Relaxed structures: amorphous SiO2/HfO2 with an oxide layer of 75% Be and 25% Al

Each slab has the added oxide between SiO2 below and HfO2 above. Learned potentials melted, quenched and relaxed it. DFT then relaxed only its middle, for up to 12 steps.

A slab (Al2Be6Hf24O105Si24), relaxed in r2SCAN:
161
Lattice="10.5 0 0 0 10.5 0 0 0 28" pbc="T T F"
O 7.79 6.24 5.37
O 4.939 6.402 5.422
O 10.41 6.859 5.361
O 6.233 4.165 5.596
O 9.533 4.225 5.701
O 2.525 7.428 5.745
O 0.733 9.463 5.732
O 2.498 0.951 5.911
Si 6.339 5.727 5.926
O 10.414 1.648 6.017
O 7.831 2.153 5.992
Si 9.263 5.832 5.953
Si 0.988 7.881 6.081
O 5.089 1.95 6.154
Si 1.001 0.464 6.359
Si 9.294 2.764 6.426
Si 6.422 2.822 6.463
Si 3.802 6.824 6.537
Si 3.625 1.691 6.822
O 2.949 3.075 7.309
O 6.349 5.993 7.532
O 4.55 7.909 7.503
O 3.467 5.588 7.571
O 9.305 6.053 7.577
O 0.857 7.606 7.683
O 1.061 4.887 7.92
O 0.977 0.293 7.964
O 7.126 8.416 8.007
O 3.947 0.714 8.056
O 9.174 3.035 8.05
O 6.599 3.22 8.05
Si 2.572 4.368 8.183
Si 5.906 7.375 8.238
Si 0.24 6.236 8.313
O 9.079 9.995 8.696
O 6.504 0.295 8.8
Si 7.905 3.385 9.027
Si 7.565 9.588 9.026
Si 4.959 0.503 9.286
Si 0.043 10.392 9.274
O 2.908 4.102 9.73
O 7.904 4.862 9.732
O 5.705 7.141 9.819
O 0.252 6.359 9.892
O 4.487 9.653 10.03
O 0.757 9.269 10.211
O 8.02 2.407 10.292
O 10.164 1.023 10.354
O 4.781 1.704 10.398
O 7.439 9.04 10.538
Si 6.495 7.83 11.063
Si 9.016 1.648 11.345
Si 2.914 4.195 11.333
Si 8.028 5.276 11.288
Si 0.375 6.012 11.462
O 2.807 8.389 11.578
Si 4.148 9.248 11.564
O 7.472 6.732 11.676
Si 1.239 8.83 11.71
O 1.593 4.99 11.795
O 9.536 5.228 11.838
Si 4.233 1.694 11.929
O 2.796 2.602 11.983
O 4.234 4.697 12.028
O 5.406 8.397 12.113
O 7.196 4.255 12.229
O 0.505 7.446 12.185
O 7.945 0.899 12.308
O 10.01 2.449 12.33
O 3.971 0.166 12.368
O 5.334 2.371 12.944
O 1.143 9.935 12.875
Be 5.041 4.025 13.097
Al 6.942 1.515 13.583
Hf 1.013 2.401 13.592
Si 7.244 4.424 13.845
O 7.838 2.957 14.33
O 5.736 4.673 14.314
O 0.402 4.03 14.391
O 8.168 5.505 14.525
O 2.375 1.347 14.6
O 3.644 8.882 14.718
Hf 2.033 9.92 14.748
O 6.533 0.57 14.938
O 6.418 7.973 14.904
Al 9.443 3.348 15.111
O 10.207 1.718 15.212
Be 5.07 8.729 15.241
O 0.149 9.354 15.468
Be 9.409 8.571 15.754
Hf 6.99 6.523 15.901
O 9.085 7.153 16.338
O 4.087 3.843 16.572
O 9.145 4.217 16.6
O 1.678 7.021 16.728
O 5.242 9.291 16.737
O 8.549 9.565 16.672
O 5.095 6.493 16.772
Hf 6.7 0.265 16.85
Hf 10.167 0.497 16.896
Be 2.688 3.241 16.931
O 1.657 4.411 16.907
O 1.828 10.323 16.932
Hf 0.072 5.715 17.148
Hf 3.288 5.757 17.19
O 8.339 1.522 17.295
O 5.476 1.496 17.734
Be 2.857 0.555 17.879
O 7.099 7.118 18.008
O 2.726 2.122 18.072
Hf 1.684 8.498 18.241
O 0.114 2.018 18.331
Hf 8.823 3.184 18.325
Hf 5.074 3.291 18.268
Hf 5.286 8.112 18.303
Hf 8.698 8.303 18.339
O 10.452 7.233 18.546
O 3.39 7.348 18.535
O 6.907 4.067 18.599
O 10.352 9.754 18.669
O 10.207 4.638 18.823
O 6.917 9.594 18.77
O 3.301 9.901 18.812
O 3.587 4.676 18.863
Be 1.45 2.497 18.951
O 1.633 3.275 20.41
O 5.131 3.274 20.41
O 8.631 3.274 20.411
O 1.629 8.524 20.411
O 5.132 8.525 20.413
O 8.631 8.525 20.413
O 1.633 0.55 20.606
O 5.134 0.549 20.606
O 8.631 0.548 20.611
O 1.635 5.8 20.603
O 5.131 5.799 20.607
O 8.632 5.798 20.61
Hf 3.382 4.685 20.895
Hf 6.881 4.686 20.895
Hf 10.383 4.686 20.894
Hf 3.382 9.937 20.895
Hf 6.882 9.935 20.9
Hf 10.382 9.935 20.898
Hf 1.633 2.022 21.993
Hf 5.133 2.02 21.993
Hf 8.632 2.021 21.995
Hf 1.634 7.27 21.993
Hf 5.132 7.27 21.996
Hf 8.633 7.27 21.996
O 3.383 0.873 22.42
O 6.881 0.873 22.424
O 10.383 0.873 22.42
O 3.382 3.314 22.366
O 6.878 3.312 22.366
O 10.383 3.312 22.364
O 3.383 6.123 22.422
O 6.881 6.124 22.42
O 10.385 6.12 22.419
O 3.378 8.564 22.365
O 6.882 8.563 22.371
O 10.382 8.56 22.368

A slab (Al2Be6Hf24O105Si24), relaxed in r2SCAN:
161
Lattice="10.5 0 0 0 10.5 0 0 0 28" pbc="T T F"
O 8.519 3.264 5.441
O 7.074 5.351 5.37
O 4.987 6.878 5.53
O 9.658 9.838 5.561
O 0.181 1.954 5.709
O 0.359 4.674 5.722
O 10.15 7.222 5.733
O 5.812 2.971 5.808
O 3.707 4.437 5.845
O 2.232 6.563 5.8
O 7.643 7.976 5.811
Si 7.146 3.866 6.038
Si 6.57 6.749 6.02
Si 9.993 3.36 6.132
Si 3.713 6.039 6.193
Si 9.18 8.419 6.237
Si 0.732 6.16 6.301
Si 0.029 0.477 6.361
O 3.584 1.677 6.453
Si 4.358 3.107 6.542
O 1.559 10.446 6.569
Si 2.772 0.63 7.411
O 6.54 6.491 7.609
O 9.819 3.483 7.744
O 7.267 3.893 7.663
O 9.779 0.637 7.805
O 3.912 6.239 7.797
O 0.684 6.24 7.931
O 9.44 8.628 7.856
O 3.672 9.899 8.013
O 4.418 3.445 8.112
O 2.139 1.494 8.64
Si 8.556 4.02 8.618
Si 5.299 6.483 8.62
O 8.817 5.601 8.941
Si 9.726 9.904 8.882
Si 10.341 6.067 9.297
O 5.078 7.966 9.261
Si 3.898 9.06 9.427
Si 4.481 3.992 9.61
O 5.429 5.319 9.716
O 8.363 10.004 9.739
O 0.524 10.203 9.775
O 2.469 8.446 9.851
Si 1.347 1.103 9.989
O 8.502 3.245 10.064
O 3.002 4.341 10.099
O 0.017 7.462 10.099
O 0.478 2.404 10.313
O 0.461 4.938 10.311
O 5.187 2.845 10.457
O 4.353 9.944 10.738
Si 1.397 7.825 10.906
Si 9.61 2.675 11.102
Si 1.897 4.92 11.128
Si 8.038 0.039 11.216
O 2.247 0.821 11.286
O 6.75 0.996 11.282
O 2.154 6.493 11.442
O 9.283 1.084 11.549
Si 5.735 2.14 11.777
Si 3.588 0.228 11.937
O 0.905 8.686 12.149
O 8.08 9.417 12.325
O 4.471 1.438 12.503
O 1.97 4.082 12.474
O 9.704 3.105 12.664
O 6.368 3.233 12.764
Be 9.668 1.423 13.112
O 3.119 9.802 13.256
Al 1.297 9.585 13.519
O 0.638 0.753 13.647
Be 2.728 4.146 13.739
O 9.845 5.582 13.817
O 8.477 1.135 14.044
Be 9.446 4.091 13.95
O 6.105 5.574 14.02
Be 4.416 9.109 14.031
O 5.633 9.953 14.053
Si 6.45 3.976 14.207
Hf 7.501 9.772 14.214
O 3.542 5.228 14.471
O 4.41 7.711 14.577
O 7.977 3.746 14.741
O 2.716 2.988 14.825
Si 4.799 6.206 14.774
Hf 9.784 7.072 14.936
O 8.11 7.966 14.854
O 0.637 8.726 14.976
Hf 1.216 1.76 15.293
O 10.316 3.298 15.349
O 5.387 3.369 15.259
Hf 8.479 1.975 15.933
O 7.799 0.017 16.11
O 10.188 0.842 16.287
Hf 3.767 3.914 16.304
O 5.038 5.805 16.41
O 2.229 0.333 16.493
O 9.635 5.98 16.662
O 2.139 5.243 16.842
Hf 0.543 9.613 16.977
O 6.973 2.393 17.199
Hf 0.214 4.195 17.233
O 1.678 2.808 17.262
Al 7.604 9.537 17.544
O 5.814 9.974 17.504
O 9.305 8.763 17.563
O 4.178 2.438 17.772
O 1.358 8.022 17.806
O 9.487 2.763 17.978
O 7.185 7.865 18.108
Be 4.585 9.3 18.099
O 4.209 7.828 18.224
Hf 2.429 1.288 18.306
Hf 5.828 1.339 18.258
Hf 5.747 6.422 18.251
Hf 2.461 6.543 18.321
Hf 9.048 6.878 18.377
O 0.734 0.21 18.789
O 7.857 0.404 18.821
O 7.588 5.503 18.798
O 3.944 0.021 18.866
Be 9.069 1.573 18.904
O 4.131 5.292 18.857
O 0.482 5.499 18.852
O 2.342 1.404 20.465
O 5.847 1.401 20.465
O 9.345 1.404 20.468
O 2.341 6.655 20.467
O 5.846 6.651 20.462
O 9.347 6.652 20.462
O 2.345 4.125 20.662
O 5.845 4.124 20.655
O 9.346 4.124 20.664
O 2.344 9.376 20.664
O 5.846 9.373 20.658
O 9.344 9.375 20.659
Hf 4.095 5.239 20.946
Hf 7.596 5.238 20.945
Hf 4.096 10.489 20.947
Hf 7.595 10.49 20.949
Hf 0.596 5.24 20.951
Hf 0.593 10.491 20.951
Hf 5.845 2.653 22.048
Hf 5.846 7.901 22.048
Hf 9.344 7.902 22.048
Hf 2.345 2.652 22.051
Hf 9.344 2.653 22.055
Hf 2.344 7.903 22.052
O 0.595 1.358 22.426
O 4.094 1.356 22.42
O 7.595 1.358 22.424
O 0.593 6.608 22.425
O 4.097 6.605 22.421
O 7.596 6.607 22.418
O 0.595 3.801 22.478
O 4.096 3.798 22.473
O 7.591 3.801 22.475
O 4.096 9.047 22.475
O 7.594 9.049 22.475
O 0.592 9.05 22.476

A slab (Al2Be6Hf24O105Si24), relaxed in r2SCAN:
161
Lattice="10.5 0 0 0 10.5 0 0 0 28" pbc="T T F"
O 1.726 0.815 5.332
O 8.563 4.352 5.385
O 4.494 1.259 5.53
O 8.873 7.211 5.465
O 9.904 9.843 5.453
O 7.326 1.817 5.655
O 9.898 2.016 5.69
O 2.766 3.223 5.713
O 5.592 3.574 5.937
Si 0.227 0.651 5.994
Si 2.967 1.622 6.024
Si 8.208 5.837 6.041
O 6.58 5.995 5.994
Si 8.563 2.838 6.071
Si 5.797 2.002 6.198
O 1.761 5.754 6.217
Si 9.53 8.482 6.28
Si 2.728 4.519 6.666
Si 5.654 4.928 6.802
O 0.451 7.987 6.834
O 4.114 5.325 6.928
Si 1.43 6.865 7.368
O 8.553 8.902 7.494
O 0.432 0.506 7.609
O 2.876 1.287 7.618
O 8.64 5.703 7.612
O 8.455 3.114 7.685
O 5.712 1.647 7.769
O 2.737 7.598 7.999
O 2.188 3.916 8.082
O 6.353 4.644 8.248
Si 7.969 4.474 8.459
Si 1.719 0.686 8.593
O 0.811 6.047 8.62
O 6.681 10.021 8.911
Si 8.082 9.222 8.991
Si 6.077 1.007 9.208
O 2.416 9.9 9.218
Si 1.786 4.905 9.304
Si 2.618 8.351 9.448
O 9.211 10.226 9.615
O 3.233 5.499 9.755
O 1.212 1.576 9.853
O 7.128 2.025 9.905
O 8.632 4.176 9.888
O 7.99 7.981 10.07
O 4.92 0.893 10.333
O 3.909 7.972 10.319
O 1.383 7.903 10.442
O 1.104 4.088 10.499
Si 8.188 2.863 10.752
Si 3.911 6.427 10.875
Si 1.57 2.627 11.071
Si 9.424 0.117 11.165
O 3.178 2.582 11.206
O 5.494 6.261 11.188
O 9.198 1.718 11.352
Si 4.304 1.548 11.702
Si 8.318 8.116 11.676
O 0.349 10.004 11.688
Si 0.746 8.411 11.825
O 7.632 3.707 11.999
O 8.297 9.737 11.993
O 9.833 7.608 12.052
O 3.136 6.114 12.226
O 0.945 2.4 12.506
O 5.362 2.527 12.487
Si 5.878 6.585 12.736
O 7.333 7.311 12.659
O 3.82 0.437 12.751
Si 6.372 3.645 12.974
O 1.699 8.26 13.167
O 5.848 5.104 13.405
Be 0.096 2.034 13.646
O 4.894 7.487 13.674
Al 2.87 6.732 13.795
Be 4.276 10.174 13.95
O 0.062 0.55 14.263
O 7.134 3.2 14.325
O 1.477 5.73 14.325
Be 8.598 3.813 14.562
O 5.642 9.948 14.618
O 9.72 2.789 14.719
O 8.666 5.314 14.886
Hf 1.275 9.598 14.856
O 3.303 9.389 15.025
Hf 10.406 6.301 15.247
O 10.38 8.26 15.321
Be 6.609 0.021 15.603
O 3.57 6.605 15.562
Hf 4.919 8.246 15.748
O 7.444 1.276 15.899
Al 6.457 2.814 15.875
Hf 9.554 1.102 16.023
O 4.789 3.014 16.169
Be 7.846 5.582 16.299
O 0.987 0.028 16.615
O 6.647 6.779 16.643
O 7.48 3.972 16.763
Hf 2.901 5.083 16.825
O 6.622 9.518 16.772
O 1.092 6.005 16.894
Be 3.835 2.211 17.047
O 2.417 3.079 17.14
O 9.07 6.425 17.076
O 9.159 10.069 17.329
Hf 8.234 8.294 17.458
O 9.732 2.299 17.609
O 4.38 0.916 17.747
O 4.674 8.319 17.813
O 4.227 5.435 18.118
Hf 8.032 3.289 18.549
Hf 5.703 6.579 18.541
Hf 0.516 9.828 18.539
Hf 5.666 10.252 18.5
Hf 0.887 3.049 18.55
Hf 0.085 6.312 18.643
O 9.699 4.466 18.826
O 9.682 8.167 18.831
O 7.072 1.386 18.964
O 1.726 4.888 19.011
O 1.662 8.322 18.973
O 6.982 8.306 19.039
O 1.432 1.21 19.08
O 6.995 4.957 19.08
O 0.463 3.074 20.672
O 5.713 3.074 20.678
O 0.461 6.575 20.674
O 5.711 6.576 20.679
O 0.461 10.074 20.673
O 5.71 10.075 20.679
O 2.992 3.075 20.872
O 8.24 3.076 20.876
O 2.99 6.574 20.873
O 8.238 6.578 20.876
O 2.989 10.075 20.873
O 8.238 10.076 20.876
Hf 1.878 1.325 21.156
Hf 7.127 1.326 21.164
Hf 1.879 4.823 21.157
Hf 7.129 4.826 21.163
Hf 1.877 8.325 21.157
Hf 7.125 8.326 21.166
Hf 4.464 3.074 22.263
Hf 9.716 3.075 22.26
Hf 4.462 6.574 22.263
Hf 9.714 6.575 22.26
Hf 4.461 10.074 22.263
Hf 9.714 10.075 22.26
O 0.509 1.326 22.628
O 5.758 1.324 22.636
O 0.51 4.823 22.628
O 5.758 4.824 22.633
O 0.509 8.325 22.631
O 5.757 8.325 22.638
O 3.317 1.326 22.686
O 8.569 1.326 22.689
O 3.318 4.825 22.687
O 8.57 4.827 22.688
O 3.316 8.325 22.685
O 8.569 8.327 22.689

A slab (Al2Be6Hf24O105Si24), relaxed in r2SCAN:
161
Lattice="10.5 0 0 0 10.5 0 0 0 28" pbc="T T F"
O 9.453 1.031 5.459
O 2.692 1.472 5.471
O 0.976 9.902 5.451
O 3.424 9.337 5.644
O 3.265 4.152 5.693
O 4.354 6.725 5.717
O 9.105 8.671 5.657
O 8.498 3.562 5.84
Si 9.963 10.041 5.97
O 0.69 3.065 6.089
O 5.934 4.643 6.129
Si 2.359 10.477 6.066
Si 2.338 2.895 6.221
O 8.193 6.123 6.184
Si 9.647 2.476 6.254
Si 4.397 5.188 6.332
Si 4.208 8.184 6.464
Si 7.524 4.675 6.569
O 5.645 8.907 6.742
Si 8.807 7.499 6.79
O 9.979 10.101 7.592
O 2.252 0.192 7.698
O 10.143 7.243 7.654
O 9.347 2.107 7.817
O 2.799 2.696 7.778
O 3.351 7.867 7.817
O 7.481 0.161 7.944
O 3.961 5.355 7.9
O 7.769 8.031 7.897
Si 6.704 9.219 7.927
O 7.533 4.379 8.155
Si 9.003 0.622 8.374
Si 2.952 1.328 8.642
Si 3.072 6.487 8.652
O 1.5 6.109 8.786
O 4.458 0.77 8.906
Si 0.032 6.788 9.11
O 5.991 9.211 9.371
Si 8.29 4.55 9.626
O 9.309 5.862 9.669
O 9.269 0.224 9.921
O 1.985 1.43 9.923
O 9.329 3.367 10.058
O 3.869 6.66 10.063
O 0.041 8.127 10.052
Si 4.922 10.209 10.081
O 3.718 9.211 10.553
Si 9.962 9.501 10.732
O 7.177 4.568 10.812
Si 4.147 7.779 11.205
O 5.441 0.424 11.403
Si 1.506 1.09 11.438
O 0.733 10.119 11.51
Si 9.535 3.03 11.64
O 8.716 8.829 11.656
O 5.722 8.002 11.774
O 0.3 2.088 11.876
O 5.367 3.031 12.018
Be 9.253 7.352 12.124
O 8.086 2.499 12.152
Si 6.841 3.619 12.152
O 2.813 1.278 12.324
Al 4.544 1.565 12.37
O 9.839 4.42 12.429
O 3.212 7.348 12.411
Si 7.184 8.188 12.421
O 7.924 6.775 12.557
O 0.056 6.942 12.782
O 6.966 4.296 13.605
Si 10.242 5.471 13.554
Hf 1.896 7.434 13.845
O 7.235 8.986 13.849
O 2.294 9.386 13.974
O 4.649 1.275 14.177
O 1.212 5.288 14.154
O 3.368 3.667 14.679
Al 7.492 5.378 14.812
O 9.213 5.714 14.755
Be 2.471 4.863 14.996
O 3.176 6.354 15.014
Be 6.44 8.26 15.127
Be 8.25 9.413 15.054
Hf 3.58 10.108 15.133
Si 4.123 2.424 15.245
O 6.374 6.644 15.247
O 4.903 8.671 15.281
O 9.507 10.275 15.277
O 9.475 2.711 15.441
Be 9.035 1.208 15.527
O 0.737 7.943 15.601
Be 7.947 2.959 15.86
O 3.232 1.429 16.196
O 5.363 2.809 16.23
O 7.503 8.769 16.234
O 7.657 1.469 16.301
O 7.437 4.343 16.345
Hf 4.639 6.808 16.324
O 1.675 4.575 16.621
O 2.485 9.516 16.743
Hf 0.303 9.667 16.874
O 0.758 1.233 16.983
Hf 0.599 6.522 17.008
Hf 0.13 3.155 17.084
O 9.747 5.084 17.419
O 4.734 5.04 17.547
O 2.818 6.836 17.489
Si 5.168 3.461 17.676
O 9.84 7.94 17.738
O 5.067 7.973 17.873
O 9.157 10.262 18.066
Hf 2.526 1.201 18.233
Hf 7.849 8.46 18.19
Hf 7.843 1.15 18.299
Hf 8.034 4.724 18.274
O 9.066 2.837 18.36
O 3.827 2.957 18.424
Hf 2.709 4.846 18.393
Hf 3.337 8.723 18.497
O 4.041 0.016 18.625
O 6.462 3.158 18.648
O 7.27 6.531 18.632
O 1.39 3.117 18.784
O 1.378 9.977 18.84
O 6.725 10.058 18.844
O 1.157 6.175 18.93
O 2.562 1.297 20.464
O 7.813 1.296 20.466
O 2.562 4.79 20.462
O 7.812 4.793 20.467
O 2.561 8.295 20.46
O 7.81 8.294 20.465
O 0.035 1.299 20.661
O 5.284 1.291 20.654
O 0.033 4.794 20.658
O 5.284 4.788 20.659
O 0.033 8.295 20.66
O 5.283 8.29 20.657
Hf 1.152 3.047 20.949
Hf 6.402 3.041 20.947
Hf 1.147 6.544 20.944
Hf 6.398 6.54 20.948
Hf 1.149 10.046 20.947
Hf 6.4 10.042 20.947
Hf 3.816 1.29 22.048
Hf 3.813 4.788 22.048
Hf 3.811 8.29 22.045
Hf 9.065 1.296 22.052
Hf 9.065 4.793 22.051
Hf 9.061 8.293 22.05
O 2.521 3.045 22.424
O 7.77 3.044 22.424
O 2.517 6.545 22.416
O 7.767 6.547 22.423
O 2.518 10.041 22.419
O 7.768 10.044 22.422
O 4.963 3.037 22.473
O 10.213 3.047 22.477
O 4.958 6.538 22.472
O 10.209 6.543 22.473
O 4.96 10.04 22.469
O 10.21 10.046 22.472

A slab (Al2Be6Hf24O105Si24), relaxed in r2SCAN:
161
Lattice="10.5 0 0 0 10.5 0 0 0 28" pbc="T T F"
O 9.097 1.572 5.291
O 8.231 4.339 5.38
O 7.171 6.848 5.381
O 8.261 9.441 5.437
O 0.413 10.182 5.68
Si 9.341 0.075 5.942
O 3.192 10.084 6.032
Si 8.939 3.014 6.083
O 5.529 4.785 6.051
Si 7.1 5.345 6.061
Si 7.196 8.347 6.069
O 5.653 8.899 6.087
O 5.599 0.946 6.265
O 2.897 3.779 6.504
O 10.487 3.394 6.594
Si 4.717 10.113 6.652
Si 1.708 10.411 6.664
O 1.726 1.472 7.103
O 7.702 2.66 7.106
Si 4.393 4.19 7.11
Si 1.526 3.075 7.168
Si 6.295 1.896 7.403
O 9.164 0.213 7.56
O 7.541 5.536 7.621
O 7.702 8.119 7.598
O 5.116 2.912 7.806
O 1.435 9.415 7.92
O 4.138 5.215 8.343
O 4.487 10.1 8.261
O 6.744 0.899 8.595
Si 7.386 6.855 8.565
O 1.603 3.578 8.701
Si 8.28 0.438 8.88
O 5.848 6.997 9.064
Si 1.146 9.72 9.517
Si 4.593 6.108 9.594
O 8.862 1.718 9.666
O 0.732 5.927 9.709
O 8.542 6.957 9.693
Si 4.087 10.274 9.813
O 8.173 9.659 9.937
O 0.614 0.692 9.978
Si 1.142 4.361 10.003
Be 10.074 6.873 9.957
O 3.385 7.048 9.974
O 0.027 8.575 9.985
O 2.631 9.694 10.175
O 4.286 1.36 10.284
Si 10.129 1.842 10.637
O 0.018 3.411 10.619
Be 2.165 6.46 10.6
O 5.068 5.123 10.831
O 2.322 4.707 11.037
O 5.199 9.791 10.952
Be 6.873 9.831 11.033
Si 9.06 8.617 11.083
O 6.942 0.831 11.492
Si 5.386 1.081 11.471
O 9.728 7.113 11.746
O 7.465 8.488 11.809
O 1.861 6.929 12.095
O 9.896 1.653 12.214
O 9.692 9.622 12.189
Si 5.106 5.363 12.427
Be 2.254 5.264 12.491
O 5.466 6.941 12.604
O 4.99 1.988 12.74
Si 0.422 6.768 12.79
Si 6.662 7.865 13.138
Si 9.725 0.384 13.203
O 6.277 4.521 13.18
O 3.668 5.048 13.231
O 0.661 5.187 13.23
O 6.094 9.108 13.971
O 8.358 0.497 14.068
O 3.017 1.207 14.14
O 7.691 7.019 14.088
O 0.255 7.668 14.174
O 0.383 0.201 14.253
Si 4.452 1.882 14.262
Be 10.33 4.381 14.301
Hf 7.117 5.052 14.867
O 9.176 5.234 14.942
O 0.139 3.104 14.995
Al 1.829 0.442 15.11
O 2.49 6.679 15.056
O 5.553 1.095 15.213
Si 1.58 7.956 15.221
Hf 7.112 10.213 15.238
O 4.425 3.209 15.268
Hf 3.554 5.09 15.413
O 5.357 6.012 15.379
O 2.381 9.296 15.355
Hf 9.194 7.1 15.845
O 8.174 8.771 16.28
O 6.856 3.752 16.502
O 0.599 7.818 16.534
O 1.81 1.304 16.676
O 2.038 4.365 16.67
O 7.449 6.208 16.695
Hf 0.409 2.965 16.879
O 7.116 0.76 17.025
Hf 5.608 2.203 17.09
Al 5.623 6.571 17.081
O 5.726 8.289 17.392
O 4.195 5.622 17.509
O 9.775 1.551 17.658
O 9.596 4.254 17.746
O 4.5 0.345 17.838
O 9.353 6.972 18.001
Be 5.46 9.67 18.038
O 4.036 2.864 18.204
Hf 7.809 4.537 18.255
Hf 2.715 1.064 18.434
Hf 7.694 8.072 18.369
Hf 2.792 4.581 18.504
Hf 0.52 8.085 18.534
Hf 8.382 0.74 18.576
O 9.307 9.424 18.719
O 6.941 2.708 18.846
O 1.578 2.837 18.919
O 6.688 6.262 18.945
O 1.588 9.802 18.906
O 1.511 6.319 18.971
O 6.697 9.8 19.033
O 2.769 1.031 20.607
O 8.021 1.039 20.613
O 2.771 4.535 20.608
O 8.021 4.529 20.613
O 2.77 8.033 20.612
O 8.02 8.033 20.613
O 0.242 1.033 20.802
O 5.493 1.034 20.803
O 0.243 4.534 20.805
O 5.493 4.532 20.806
O 0.242 8.034 20.806
O 5.494 8.033 20.807
Hf 1.357 2.784 21.089
Hf 6.611 2.783 21.099
Hf 1.358 6.284 21.094
Hf 6.607 6.282 21.096
Hf 1.358 9.783 21.093
Hf 6.608 9.785 21.094
Hf 4.021 1.032 22.192
Hf 9.274 1.033 22.197
Hf 4.021 4.531 22.195
Hf 9.274 4.532 22.197
Hf 4.022 8.032 22.196
Hf 9.273 8.033 22.196
O 2.727 2.784 22.562
O 5.169 2.781 22.621
O 7.978 2.786 22.576
O 10.421 2.782 22.617
O 2.727 6.284 22.569
O 5.169 6.282 22.62
O 7.978 6.284 22.569
O 10.42 6.283 22.62
O 2.727 9.787 22.567
O 5.168 9.782 22.618
O 7.978 9.787 22.567
O 10.42 9.783 22.62

A slab (Al2Be6Hf24O105Si24), relaxed in r2SCAN:
161
Lattice="10.5 0 0 0 10.5 0 0 0 28" pbc="T T F"
O 8.393 4.509 5.269
O 8.244 7.063 5.259
O 7.973 9.884 5.343
O 0.347 5.81 5.48
O 7.394 2.097 5.611
O 5.726 4.216 5.744
O 3.001 4.612 5.773
Si 9.213 5.822 5.795
O 9.852 1.128 5.947
Si 7.237 3.66 6.047
Si 8.248 0.815 6.119
Si 8.273 8.459 6.1
O 0.649 3.451 6.19
Si 1.443 4.853 6.283
O 4.195 2.248 6.38
Si 4.308 3.884 6.467
O 9.821 8.393 6.537
Si 0.405 1.994 6.827
O 1.873 1.411 7.078
O 1.326 9.439 7.347
O 9.158 5.789 7.422
Si 3.43 1.327 7.467
O 7.431 8.527 7.515
O 3.8 10.243 7.572
O 7.784 0.582 7.673
O 7.485 3.846 7.66
O 1.698 5.361 7.814
Si 0.031 8.687 7.94
O 4.382 4.26 8.071
O 3.086 7.684 8.134
O 10.147 2.132 8.223
Si 2.68 9.255 8.195
Si 8.338 4.94 8.518
Si 7.905 9.722 8.554
Si 1.965 6.646 8.753
O 0.535 7.417 8.81
O 3.798 1.893 8.94
O 9.495 9.501 8.884
Si 4.342 3.348 9.42
O 7.483 5.926 9.478
O 9.171 4.076 9.585
Si 10.053 2.729 9.735
O 2.444 9.641 9.74
O 6.969 9.679 9.835
O 5.726 3.396 10.273
O 2.376 6.357 10.281
O 0.9 3.346 10.362
O 3.335 3.83 10.588
O 4.696 0.209 10.722
O 9.489 1.709 10.878
O 2.357 1.383 10.985
Si 5.868 9.652 11.033
Si 3.098 10.47 10.974
Si 7.87 5.918 11.053
O 5.03 8.226 11.177
Si 2.174 2.932 11.253
O 9.425 6.249 11.318
Si 5.852 4.117 11.738
O 7.434 4.529 11.801
O 5.089 5.573 11.834
Si 1.847 6.685 11.778
O 7.168 7.132 11.82
O 0.811 7.894 11.893
Be 9.845 7.71 11.984
Si 5.586 7.086 12.175
Be 10.005 5.068 12.262
O 1.131 5.325 12.322
O 2.861 9.81 12.379
O 6.608 9.894 12.405
Si 9.713 1.828 12.519
O 10 3.42 12.819
O 3.059 7.091 12.832
O 2.258 3.1 12.886
O 0.579 1.034 13.016
O 5.32 3.235 12.996
O 9.122 8.504 13.217
Be 2.97 8.638 13.218
O 8.571 1.055 13.332
Al 7.928 9.939 13.49
O 9.605 5.592 13.737
O 5.539 7.337 13.802
Hf 3.803 3.015 14.22
Hf 0.864 4.491 14.224
Si 1.296 1.021 14.446
O 2.974 1.02 14.582
O 2.958 4.795 14.564
Hf 9.499 7.221 14.729
O 3.369 8.733 14.704
Hf 3.832 6.661 14.857
O 1.135 6.583 15.007
Be 6.49 7.983 14.994
O 7.212 9.416 15.035
O 0.981 2.471 15.208
O 7.611 6.875 15.441
O 0.783 10.318 15.38
Al 3.713 10.211 15.622
O 5.271 5.402 15.871
O 10.405 4.686 16.116
Be 6.727 5.792 16.142
O 4.109 3.015 16.212
O 5.131 0.655 16.325
O 5.37 8.164 16.35
O 10.096 7.73 16.658
O 3.187 6.534 16.764
Be 4.987 2.056 16.979
Hf 0.145 2.928 17.09
Hf 1.13 6.086 17.067
Hf 0.975 9.247 17.078
O 2.966 9.668 17.125
Hf 6.42 9.673 17.057
O 8.678 2.646 17.233
O 7.512 5.373 17.431
O 2.09 4.364 17.527
Hf 4.058 4.668 17.59
O 8.038 8.994 17.815
O 5.597 2.939 18.185
Hf 8.544 7.125 18.15
Hf 3.886 8.013 18.196
O 0.092 10.298 18.325
Hf 7.543 3.677 18.395
O 1.735 7.716 18.351
O 10.2 5.914 18.57
O 4.875 6.25 18.594
O 5.32 9.393 18.746
O 0.589 2.501 18.834
O 7.246 6.896 19.661
O 9.474 7.993 19.826
O 8.789 3.864 19.935
O 3.8 4.399 20.153
Hf 10.225 9.929 20.227
O 3.817 1.019 20.312
O 6.431 1.017 20.262
O 9.138 1.121 20.29
O 6.328 4.464 20.271
O 3.868 7.869 20.277
O 1.046 4.491 20.495
Hf 0.376 6.488 20.478
Hf 5.308 2.745 20.648
Hf 5.414 6.279 20.678
O 1.118 0.832 20.82
Hf 10.476 2.689 20.755
O 1.139 8.436 21.025
Hf 5.215 9.958 20.991
Hf 7.989 7.7 21.35
O 6.013 8.227 21.48
Hf 7.9 4.392 21.674
O 9.293 6.125 21.686
Hf 7.768 1.079 21.826
Hf 2.594 4.494 21.798
O 8.728 9.6 21.789
Hf 2.834 7.841 21.935
Hf 2.693 1.215 21.959
O 3.941 2.815 22.188
O 6.662 2.831 22.156
O 4.019 6.107 22.197
O 6.862 6.066 22.176
O 1.564 6.25 22.239
O 9.137 2.748 22.308
O 1.463 2.824 22.36
O 3.395 9.796 22.383
O 6.152 0.136 22.566
